Relaxed surfaces of CGeAs7In7S32 (P1)

Miller indices refer to the conventional cell with roughly a = 11.6 Å, b = 11.6 Å, c = 9.2 Å, alpha = 90.0°, beta = 89.9°, gamma = 89.9°. A slab's termination, or an adsorbate's site, needn't be the most stable one. Unless it was free, the lattice is the bulk crystal's, which may come from another functional.

A (100) slab (14 As, 2 C, 2 Ge, 14 In and 64 S atoms), relaxed in r2SCAN with the first 32 atoms held:
96
Lattice="11.6113 0 0 0.0045 18.2851 0 0 0 26.0815" pbc="T T F"
As 2.805 4.528 11.789
As 8.764 4.592 11.754
In 5.805 6.817 11.758
As 2.808 13.67 11.789
As 8.766 13.734 11.754
In 5.807 15.96 11.758
In 11.577 7.045 11.934
In 11.579 16.188 11.934
S 10.179 3.399 12.89
S 10.181 12.542 12.89
S 4.125 3.262 12.964
S 4.128 12.405 12.964
S 1.681 5.726 13.2
S 7.518 5.689 13.166
S 7.52 14.832 13.166
S 1.683 14.868 13.2
S 6.992 1.171 13.26
S 6.995 10.313 13.26
S 4.398 8.019 13.425
S 4.4 17.161 13.425
S 0.982 0.713 13.485
S 0.984 9.855 13.485
S 10.281 8.114 13.749
S 10.283 17.256 13.749
In 2.714 2.041 14.635
In 8.89 2.1 14.588
In 2.716 11.183 14.635
In 8.892 11.242 14.588
As 5.793 0.009 14.651
C 11.51 9.046 14.722
As 5.795 9.152 14.651
C 11.512 18.189 14.722
S 10.385 2.636 7.172
S 10.322 7.478 7.432
S 6.874 10.462 7.516
S 10.112 16.838 7.457
S 6.496 1.592 7.601
S 3.729 9.141 7.684
S 0.454 10.617 7.709
S 10.686 12.132 7.717
S 3.576 18.172 7.842
S 0.378 1.588 7.89
S 5.287 3.229 7.88
As 11.093 8.769 8.798
In 8.689 2.278 8.938
As 5.52 9.413 8.889
As 11.02 18.005 8.871
As 5.369 0.01 9.049
In 8.711 11.235 8.977
In 3.258 2.155 9.068
In 2.515 10.482 9.548
S 6.737 16.693 9.468
S 6.736 7.723 9.596
S 1.282 8.093 9.994
S 1.136 17.271 10.033
S 9.709 0.621 10.408
S 1.545 3.354 10.375
S 7.299 3.706 10.424
S 4.057 5.655 10.433
S 9.997 5.8 10.439
S 9.915 9.637 10.405
S 4.065 14.783 10.422
S 7.358 12.671 10.498
S 9.934 14.985 10.451
S 4.793 10.536 10.609
S 1.403 12.524 10.567
S 4.807 1.106 10.784
S 1.188 7.976 15.682
S 1.178 17.269 15.736
S 7.275 8.03 15.835
S 3.888 14.993 15.763
S 10.614 0.944 15.937
S 10.65 10.088 15.942
S 7.062 17.107 15.979
S 4.527 1.151 16.068
S 4.584 10.278 16.052
S 9.947 14.964 16.135
S 1.45 3.782 16.254
S 4.053 5.853 16.301
S 9.949 5.863 16.318
S 7.635 3.482 16.361
S 7.631 12.662 16.382
Ge 0.477 6.071 16.62
S 1.545 12.318 16.564
In 6.419 5.892 16.794
Ge 0.196 15.693 16.83
In 6.082 14.852 16.982
As 2.979 13.779 17.309
As 3.038 4.473 17.737
As 9.18 4.273 17.823
As 9.154 13.49 17.821
S 1.422 15.044 18.508
S 1.469 5.883 18.614
S 4.519 13.358 18.693
S 7.8 14.889 18.823
S 7.693 5.539 18.88

A (111) slab (14 As, 2 C, 2 Ge, 14 In and 64 S atoms), relaxed in r2SCAN with the first 30 atoms held:
96
Lattice="14.7412 0 0 5.676 13.6433 0 0 0 26.7235" pbc="T T F"
In 15.11 2.741 12.527
In 5.701 6.134 12.519
In 10.387 9.282 12.521
As 14.232 9.435 12.522
As 19.291 12.955 12.537
As 4.024 2.728 12.63
In 15.586 12.938 12.555
C 9.13 6.106 12.681
S 0.709 0.344 13.092
S 10.727 6.911 13.055
S 5.876 3.717 13.163
S 14.449 7.384 13.19
S 12.496 10.511 13.219
S 15.983 10.54 13.166
S 4.784 10.898 13.206
S 9.324 4.341 13.283
S 11.959 0.412 13.422
S 4.163 0.699 13.399
S 8.079 0.776 13.399
S 2.365 3.9 13.426
S 13.225 4.101 13.428
S 7.79 7.084 13.441
S 3.774 7.501 13.394
S 8.772 10.946 13.443
Ge 9.904 4.35 15.449
As 8.459 0.959 15.522
As 4.046 7.572 15.545
As 13.56 4.134 15.568
In 15.032 7.634 15.598
As 9.148 11.032 15.582
S 13.804 7.116 7.397
S 15.537 8.107 7.418
S 4.614 8.325 7.491
S 7.54 1.163 7.76
S 7.807 11.166 7.868
S 11.098 12.487 8.789
As 14.2 4.737 9.195
S 10.766 2.241 9.296
As 8.813 1.232 9.507
As 4.683 8.008 9.515
As 9.309 11.4 9.451
In 5.658 1.163 9.618
Ge 15.863 7.954 9.628
In 6.243 11.3 9.85
S 9.969 9.39 10.05
S 14.604 2.69 10.138
S 14.999 12.829 10.123
S 15.931 5.806 10.204
S 4.913 5.918 10.168
In 10.602 4.431 10.344
S 14.047 9.198 10.337
S 18.982 12.721 10.381
S 3.676 2.448 10.469
S 12.625 5.67 10.55
S 17.617 8.936 10.569
S 6.244 8.987 10.708
S 7.525 2.248 10.929
S 8.681 5.822 10.933
S 8.19 12.484 10.956
In 5.433 10.973 15.6
In 4.86 0.822 15.758
S 10.239 2.186 16.064
S 13.67 2.084 16.339
S 4.15 5.52 16.285
S 5.827 8.607 16.259
S 10.931 12.075 16.297
S 14.522 12.562 16.263
S 11.779 5.224 16.355
S 15.252 5.232 16.369
S 9.302 8.97 16.365
S 17.126 8.661 16.454
S 7.479 12.127 16.457
S 6.875 1.953 16.644
S 8.47 5.677 16.565
S 13.414 9.167 16.738
S 3.031 2.21 16.884
S 18.606 12.499 16.862
In 6.005 5.294 17.903
In 15.393 2.087 18.05
In 11.061 8.84 18.047
In 16.183 12.384 18.04
C 3.495 2.987 18.384
S 5.1 3.139 18.931
As 8.991 5.685 18.903
As 14.037 9.25 18.967
As 19.13 12.649 19.117
S 2.186 3.614 19.299
S 10.871 6.713 19.333
S 7.231 6.956 19.296
S 15.927 10.293 19.324
S 0.551 0.137 19.511
S 11.705 0.323 19.507
S 12.241 10.437 19.517
S 8.878 3.769 19.625
S 14.151 7.361 19.768
S 19.216 10.822 20.029

A (-111) slab (14 As, 2 C, 2 Ge, 14 In and 64 S atoms), relaxed in r2SCAN with the first 31 atoms held:
96
Lattice="14.7687 0 0 -5.6504 13.6539 0 0 0 26.5438" pbc="T T F"
As 5.142 1.471 11.061
In 8.795 1.516 11.146
As 0.007 4.948 11.078
As 9.733 8.427 11.148
As 4.565 11.649 11.145
In 3.695 4.936 11.161
In -1.26 8.402 11.348
S 4.767 1.67 13.177
S -0.249 5.271 13.215
S 0.987 1.57 13.267
S 10.563 5.01 13.274
S 9.408 8.773 13.277
S 0.408 11.526 13.328
S 4.206 11.887 13.345
S 7.87 12.32 13.336
S 6.656 5.433 13.43
S 5.175 8.592 13.423
S 8.391 2.047 13.542
S -3.464 11.925 13.543
S 11.864 1.796 13.587
S 3.212 5.455 13.56
S 1.584 8.862 13.705
S -1.334 8.954 13.751
In 8.792 6.531 14.129
As -5.091 13.253 14.091
In -0.813 3.037 14.159
As 10.205 3.067 14.191
C 0.14 9.946 14.206
Ge 3.508 9.907 14.191
In -1.323 13.037 14.187
As 4.964 6.521 14.252
S 8.202 2.369 6.866
S 2.97 5.761 7.028
S 0.617 1.171 7.196
S 1.064 9.201 7.25
S 10.392 5.256 7.31
S 5.067 8.697 7.284
S -2.4 9.351 7.354
S -0.434 12.456 7.388
S 11.544 1.736 7.476
S 2.587 1.776 7.488
S 6.383 5.246 7.453
As 9.877 3.142 7.76
As 4.672 6.577 7.831
S -4.022 12.153 8.016
As -0.71 10.222 8.109
S 7.877 12.717 8.114
Ge -2.222 13.418 8.258
C -5.258 13.42 8.4
In 8.439 5.777 8.718
In 3.084 9.196 8.658
In 13.429 1.99 9.034
S 9.557 3.603 9.995
S 0.392 0.459 10.139
S 5.38 3.399 10.103
S 4.356 7.088 10.05
S 0.377 6.899 10.211
S 10.102 10.311 10.161
S 12.932 4.048 10.291
S -0.545 10.538 10.286
S 6.832 0.244 10.444
S 7.905 7.412 10.44
S 2.663 10.882 10.407
S 10.702 0.005 10.477
S 3.49 0.136 10.49
S 1.655 3.677 10.461
S 6.196 10.36 10.618
S 11.425 7.144 10.703
In 8.208 11.901 10.711
S 6.112 3.03 15.719
S 5.576 13.31 15.716
S -0.101 10.2 16.001
S 2.085 3.289 16.139
S 0.943 6.473 16.102
S -5.469 13.469 16.233
In -1.027 7.895 16.255
S 10.644 9.737 16.289
In 8.686 11.1 16.342
S 9.94 3.274 16.372
S 4.751 6.651 16.412
S 3.297 10.456 16.373
S 3.983 0.147 16.544
S -1.244 3.554 16.529
S 8.379 6.934 16.522
In 4.215 4.229 16.884
S 11.818 6.63 16.946
As 5.089 11.662 17.029
In 9.501 0.912 17.05
S 6.635 10.091 17.141
As 5.6 1.511 17.167
As 0.621 4.555 17.204
As 10.084 7.936 17.566
S 7.256 0.192 17.751
S 4.813 2.694 18.826
S 4.487 12.652 18.836
S 0.821 4.709 19.239
